Relaxed crystal structures

MnFe3Co4 (Im-3m), relaxed in r2SCAN:
{"group": "Im-3m", "cell": {"a": 5.688}, "sites": [["Mn", "2a", 0, 0, 0], ["Fe", "6b", 0, 0.5, 0.5], ["Co", "8c", 0.25, 0.25, 0.25]]}

Mn5Fe5Si6 (Amm2), relaxed in r2SCAN:
{"group": "Amm2", "cell": {"a": 4.691, "b": 11.799, "c": 6.949}, "sites": [["Mn", "2a", 0, 0, 0], ["Mn", "4d", 0, 0.1163, 0.362], ["Mn", "4e", 0.5, 0.1173, 0.1283], ["Fe", "2b", 0.5, 0, 0.4961], ["Fe", "8f", 0.2496, 0.1692, 0.748], ["Si", "2a", 0, 0, 0.6486], ["Si", "2b", 0.5, 0, 0.8394], ["Si", "4d", 0, 0.2015, 0.0441], ["Si", "4e", 0.5, 0.197, 0.4493]]}

Zr2MnFe3 (R-3m), relaxed in r2SCAN:
{"group": "R-3m", "cell": {"a": 5.002, "c": 12.563}, "sites": [["Zr", "6c", 0, 0, 0.3756], ["Mn", "3a", 0, 0, 0], ["Fe", "9d", 0.5, 0, 0.5]]}

ZrMnFe (Amm2), relaxed in r2SCAN:
{"group": "Amm2", "cell": {"a": 8.276, "b": 5.062, "c": 8.956}, "sites": [["Zr", "4c", 0.1929, 0, 0], ["Zr", "4c", 0.3164, 0, 0.3341], ["Mn", "2a", 0, 0, 0.4936], ["Mn", "2b", 0.5, 0, 0.8351], ["Mn", "4d", 0, 0.2485, 0.2452], ["Fe", "4c", 0.254, 0, 0.665], ["Fe", "4e", 0.5, 0.249, 0.5851]]}

MnFeSn4 (I422), relaxed in r2SCAN:
{"group": "I422", "cell": {"a": 6.663, "c": 5.406}, "sites": [["Mn", "2a", 0, 0, 0], ["Fe", "2b", 0, 0, 0.5], ["Sn", "8j", 0.3385, 0.8385, 0.25]]}

MnFe4Si3 (Amm2), relaxed in r2SCAN:
{"group": "Amm2", "cell": {"a": 4.657, "b": 11.616, "c": 6.865}, "sites": [["Mn", "4d", 0, 0.1154, 0], ["Fe", "2a", 0, 0, 0.3623], ["Fe", "2b", 0.5, 0, 0.8619], ["Fe", "4e", 0.5, 0.1156, 0.2344], ["Fe", "8f", 0.2491, 0.17, 0.6163], ["Si", "2a", 0, 0, 0.7073], ["Si", "2b", 0.5, 0, 0.5132], ["Si", "4d", 0, 0.198, 0.3204], ["Si", "4e", 0.5, 0.1977, 0.9156]]}

MnFeAs (P-62m), relaxed in r2SCAN:
{"group": "P-62m", "cell": {"a": 6.273, "c": 3.738}, "sites": [["Mn", "3f", 0.4062, 0, 0], ["Fe", "3g", 0.7568, 0, 0.5], ["As", "1a", 0, 0, 0], ["As", "2d", "1/3", "2/3", 0.5]]}

Fe2MnSi (Fm-3m), relaxed in r2SCAN:
{"group": "Fm-3m", "cell": {"a": 5.57}, "sites": [["Fe", "8c", 0.25, 0.25, 0.25], ["Mn", "4a", 0, 0, 0], ["Si", "4b", 0.5, 0.5, 0.5]]}
